Relaxed structures: K(110) on NaTaO3(010) (orthorhombic perovskite structure)

The metal film is strained to fit the substrate, and the learned potential PET-MAD placed it. DFT then relaxed the substrate's upper half and the film's two nearest planes, with the rest of the film rigid.

The substrate's slab alone (32 Na, 96 O and 32 Ta atoms), relaxed in r2SCAN+rVV10:
160
Lattice="5.4348 0 0 0 22.0152 0 0 0 39.9884" pbc="T T F"
Na 3.951 3.98 5.5
Na 3.951 9.484 5.5
Na 3.951 14.988 5.5
Na 3.951 20.492 5.5
O 0.294 2.871 5.948
O 2.192 5.152 5.887
O 0.294 8.375 5.948
O 2.192 10.656 5.887
O 0.294 13.879 5.948
O 2.192 16.16 5.887
O 0.294 19.383 5.948
O 2.192 21.663 5.887
Na 3.817 1.205 6.636
Na 3.817 6.709 6.636
Na 3.817 12.213 6.636
Na 3.817 17.716 6.636
Ta 1.242 4.029 6.962
Ta 1.242 9.533 6.962
Ta 1.242 15.036 6.962
Ta 1.242 20.54 6.962
O 2.85 2.97 7.484
O 5.234 5.275 7.498
O 2.85 8.474 7.484
O 5.234 10.779 7.498
O 2.85 13.977 7.484
O 5.234 16.283 7.498
O 2.85 19.481 7.484
O 5.234 21.787 7.498
O 1.143 3.884 9.1
O 1.143 9.388 9.1
O 1.143 14.891 9.1
O 1.143 20.395 9.1
O 1.625 1.133 9.268
O 1.625 6.637 9.268
O 1.625 12.141 9.268
O 1.625 17.645 9.268
Ta 0.058 0.085 9.435
Ta 0.058 5.589 9.435
Ta 0.058 11.093 9.435
Ta 0.058 16.596 9.435
Ta 2.795 2.81 9.454
Ta 2.795 8.314 9.454
Ta 2.795 13.818 9.454
Ta 2.795 19.322 9.454
O 4.304 1.579 9.598
O 4.304 7.083 9.598
O 4.304 12.587 9.598
O 4.304 18.091 9.598
O 3.91 4.309 9.819
O 3.91 9.813 9.819
O 3.91 15.317 9.819
O 3.91 20.821 9.819
Na 2.743 0.162 11.366
O 2.32 2.685 11.369
Na 5.417 2.945 11.358
O 0.402 5.394 11.372
Na 2.743 5.666 11.366
O 2.32 8.188 11.369
Na 5.417 8.448 11.358
O 0.402 10.897 11.372
Na 2.743 11.17 11.366
O 2.32 13.692 11.369
Na 5.417 13.952 11.358
O 0.402 16.401 11.372
Na 2.743 16.674 11.366
O 2.32 19.196 11.369
Na 5.417 19.456 11.358
O 0.402 21.905 11.372
O 4.294 1.59 13.015
O 3.858 4.342 13.015
O 4.294 7.094 13.015
O 3.858 9.846 13.015
O 4.294 12.598 13.015
O 3.858 15.35 13.015
O 4.294 18.102 13.015
O 3.858 20.854 13.015
Ta 0 0 13.305
Ta 2.717 2.752 13.305
Ta 0 5.504 13.305
Ta 2.717 8.256 13.305
Ta 0 11.008 13.305
Ta 2.717 13.759 13.305
Ta 0 16.511 13.305
Ta 2.717 19.263 13.305
O 1.578 1.159 13.614
O 1.131 3.91 13.584
O 1.581 6.661 13.615
O 1.141 9.409 13.577
O 1.578 12.167 13.614
O 1.131 14.918 13.582
O 1.581 17.67 13.615
O 1.14 20.418 13.578
O 5.043 0.051 15.238
Na 0.02 2.564 15.226
O 3.114 2.872 15.226
Na 2.703 5.306 15.24
O 5.021 5.6 15.235
Na 0.034 8.101 15.241
O 3.114 8.366 15.25
O 5.043 11.052 15.236
Na 0.022 13.573 15.223
O 3.116 13.885 15.223
Na 2.702 16.311 15.241
O 5.021 16.604 15.237
Na 0.033 19.104 15.241
O 3.113 19.375 15.249
Na 2.703 10.811 15.263
Na 2.7 21.822 15.268
O 1.196 3.931 16.762
O 1.151 9.431 16.834
O 1.193 14.936 16.77
O 1.149 20.439 16.831
O 1.592 1.159 17.035
O 1.584 6.682 16.999
O 1.598 12.162 17.013
O 1.581 17.687 16.999
Ta 0.084 5.412 17.129
Ta 0.08 16.415 17.133
Ta 2.779 2.666 17.178
Ta 2.784 8.168 17.186
Ta 0.069 10.956 17.168
Ta 2.781 13.668 17.174
Ta 2.782 19.172 17.183
Ta 0.064 21.961 17.17
O 4.351 1.635 17.292
O 4.358 12.643 17.279
O 4.368 7.151 17.415
O 4.366 18.16 17.412
O 3.876 4.376 17.489
O 3.805 9.911 17.501
O 3.87 15.382 17.491
O 3.8 20.918 17.501
O 2.582 2.966 19.106
O 0.188 5.298 19.092
O 2.438 8.523 19.111
O 0.018 10.869 19.131
O 2.594 13.945 19.102
O 0.173 16.312 19.097
O 2.434 19.524 19.106
O 0.013 21.863 19.135
Na 0.407 7.482 19.343
Na 0.403 18.497 19.34
Ta 3.789 9.89 19.647
Ta 3.781 20.887 19.648
Ta 4.079 4.146 19.664
Ta 4.067 15.147 19.668
Na 1.192 1.524 20.03
Na 1.189 12.54 20.067
O 2.774 22.001 20.648
O 5.12 3.048 20.66
O 2.776 10.995 20.651
O 5.119 14.073 20.676
O 3.279 5.251 20.819
O 4.698 8.8 20.777
O 3.251 16.245 20.818
O 4.691 19.797 20.778
Na 1.264 4.576 21.058
Na 1.216 15.652 21.106
Na 1.176 9.646 21.289
Na 1.136 20.714 21.291

The strained film alone (24 K atoms), relaxed in r2SCAN+rVV10:
24
Lattice="5.4348 0 0 0 22.0152 0 0 0 39.9884" pbc="T T F"
K 5.241 18.233 22.925
K 2.346 7.055 22.984
K 2.482 14.536 23.322
K 0.032 3.336 23.367
K 5.28 10.793 23.367
K 2.349 21.656 23.405
K 5.182 7.05 26.787
K 2.512 18.044 26.798
K 2.563 3.386 26.973
K 2.519 10.719 26.977
K 5.223 14.387 26.962
K 5.185 21.715 27.009
K 5.231 3.324 30.672
K 2.513 6.993 30.672
K 5.231 10.662 30.672
K 2.513 14.332 30.672
K 5.231 18.001 30.672
K 2.513 21.67 30.672
K 2.513 3.324 34.421
K 5.231 6.993 34.421
K 2.513 10.662 34.421
K 5.231 14.332 34.421
K 2.513 18.001 34.421
K 5.231 21.67 34.421

The substrate's slab alone (32 Na, 96 O and 32 Ta atoms), relaxed in r2SCAN+rVV10:
160
Lattice="5.4348 0 0 0 22.0152 0 0 0 39.9884" pbc="T T F"
Na 3.951 3.98 5.5
Na 3.951 9.484 5.5
Na 3.951 14.988 5.5
Na 3.951 20.492 5.5
O 0.294 2.871 5.948
O 2.192 5.152 5.887
O 0.294 8.375 5.948
O 2.192 10.656 5.887
O 0.294 13.879 5.948
O 2.192 16.16 5.887
O 0.294 19.383 5.948
O 2.192 21.663 5.887
Na 3.817 1.205 6.636
Na 3.817 6.709 6.636
Na 3.817 12.213 6.636
Na 3.817 17.716 6.636
Ta 1.242 4.029 6.962
Ta 1.242 9.533 6.962
Ta 1.242 15.036 6.962
Ta 1.242 20.54 6.962
O 2.85 2.97 7.484
O 5.234 5.275 7.498
O 2.85 8.474 7.484
O 5.234 10.779 7.498
O 2.85 13.977 7.484
O 5.234 16.283 7.498
O 2.85 19.481 7.484
O 5.234 21.787 7.498
O 1.143 3.884 9.1
O 1.143 9.388 9.1
O 1.143 14.891 9.1
O 1.143 20.395 9.1
O 1.625 1.133 9.268
O 1.625 6.637 9.268
O 1.625 12.141 9.268
O 1.625 17.645 9.268
Ta 0.058 0.085 9.435
Ta 0.058 5.589 9.435
Ta 0.058 11.093 9.435
Ta 0.058 16.596 9.435
Ta 2.795 2.81 9.454
Ta 2.795 8.314 9.454
Ta 2.795 13.818 9.454
Ta 2.795 19.322 9.454
O 4.304 1.579 9.598
O 4.304 7.083 9.598
O 4.304 12.587 9.598
O 4.304 18.091 9.598
O 3.91 4.309 9.819
O 3.91 9.813 9.819
O 3.91 15.317 9.819
O 3.91 20.821 9.819
Na 2.743 0.162 11.366
O 2.32 2.685 11.369
Na 5.417 2.945 11.358
O 0.402 5.394 11.372
Na 2.743 5.666 11.366
O 2.32 8.188 11.369
Na 5.417 8.448 11.358
O 0.402 10.897 11.372
Na 2.743 11.17 11.366
O 2.32 13.692 11.369
Na 5.417 13.952 11.358
O 0.402 16.401 11.372
Na 2.743 16.674 11.366
O 2.32 19.196 11.369
Na 5.417 19.456 11.358
O 0.402 21.905 11.372
O 4.294 1.59 13.015
O 3.858 4.342 13.015
O 4.294 7.094 13.015
O 3.858 9.846 13.015
O 4.294 12.598 13.015
O 3.858 15.35 13.015
O 4.294 18.102 13.015
O 3.858 20.854 13.015
Ta 0 0 13.305
Ta 2.717 2.752 13.305
Ta 0 5.504 13.305
Ta 2.717 8.256 13.305
Ta 0 11.008 13.305
Ta 2.717 13.759 13.305
Ta 0 16.511 13.305
Ta 2.717 19.263 13.305
O 1.58 1.159 13.619
O 1.136 3.907 13.576
O 1.58 6.663 13.619
O 1.136 9.411 13.576
O 1.58 12.167 13.619
O 1.136 14.915 13.576
O 1.58 17.67 13.619
O 1.136 20.419 13.576
O 5.035 0.06 15.239
Na 0.026 2.592 15.24
O 3.117 2.873 15.237
O 5.035 5.564 15.239
Na 0.026 8.096 15.24
O 3.117 8.377 15.237
O 5.035 11.067 15.239
Na 0.026 13.6 15.24
O 3.117 13.881 15.237
O 5.035 16.571 15.239
Na 0.026 19.104 15.24
O 3.117 19.385 15.237
Na 2.701 5.311 15.255
Na 2.701 10.815 15.255
Na 2.701 16.319 15.255
Na 2.701 21.823 15.255
O 1.189 3.948 16.793
O 1.189 9.452 16.793
O 1.189 14.956 16.793
O 1.189 20.46 16.793
O 1.583 1.176 17.009
O 1.583 6.679 17.009
O 1.583 12.183 17.009
O 1.583 17.687 17.009
Ta 2.775 2.669 17.174
Ta 0.076 5.447 17.155
Ta 2.775 8.173 17.174
Ta 0.076 10.95 17.155
Ta 2.775 13.676 17.174
Ta 0.076 16.454 17.155
Ta 2.775 19.18 17.174
Ta 0.076 21.958 17.155
O 4.341 1.622 17.334
O 4.341 7.126 17.334
O 4.341 12.63 17.334
O 4.341 18.134 17.334
O 3.856 4.377 17.511
O 3.856 9.881 17.511
O 3.856 15.384 17.511
O 3.856 20.888 17.511
O 2.516 2.98 19.11
O 0.124 5.295 19.126
O 2.516 8.484 19.11
O 0.124 10.799 19.126
O 2.516 13.988 19.11
O 0.124 16.302 19.126
O 2.516 19.491 19.11
O 0.124 21.806 19.126
Ta 3.952 4.235 19.648
Ta 3.952 9.739 19.648
Ta 3.952 15.242 19.648
Ta 3.952 20.746 19.648
Na 1.088 1.558 19.97
Na 1.088 7.062 19.97
Na 1.088 12.566 19.97
Na 1.088 18.07 19.97
O 4.904 3.116 20.726
O 2.999 5.391 20.659
O 4.904 8.62 20.726
O 2.999 10.895 20.659
O 4.904 14.124 20.726
O 2.999 16.398 20.659
O 4.904 19.628 20.726
O 2.999 21.902 20.659
Na 1.223 4.291 21.133
Na 1.223 9.794 21.133
Na 1.223 15.298 21.133
Na 1.223 20.802 21.133

The strained film alone (24 K atoms), relaxed in r2SCAN+rVV10:
24
Lattice="5.4348 0 0 0 22.0152 0 0 0 39.9884" pbc="T T F"
K 5.42 3.247 22.956
K 2.702 6.916 22.956
K 5.42 10.586 22.956
K 2.702 14.255 22.956
K 5.42 17.924 22.956
K 2.702 21.593 22.956
K 2.702 3.247 26.705
K 5.42 6.916 26.705
K 2.702 10.586 26.705
K 5.42 14.255 26.705
K 2.702 17.924 26.705
K 5.42 21.593 26.705
K 5.42 3.247 30.453
K 2.702 6.916 30.453
K 5.42 10.586 30.453
K 2.702 14.255 30.453
K 5.42 17.924 30.453
K 2.702 21.593 30.453
K 2.702 3.247 34.202
K 5.42 6.916 34.202
K 2.702 10.586 34.202
K 5.42 14.255 34.202
K 2.702 17.924 34.202
K 5.42 21.593 34.202
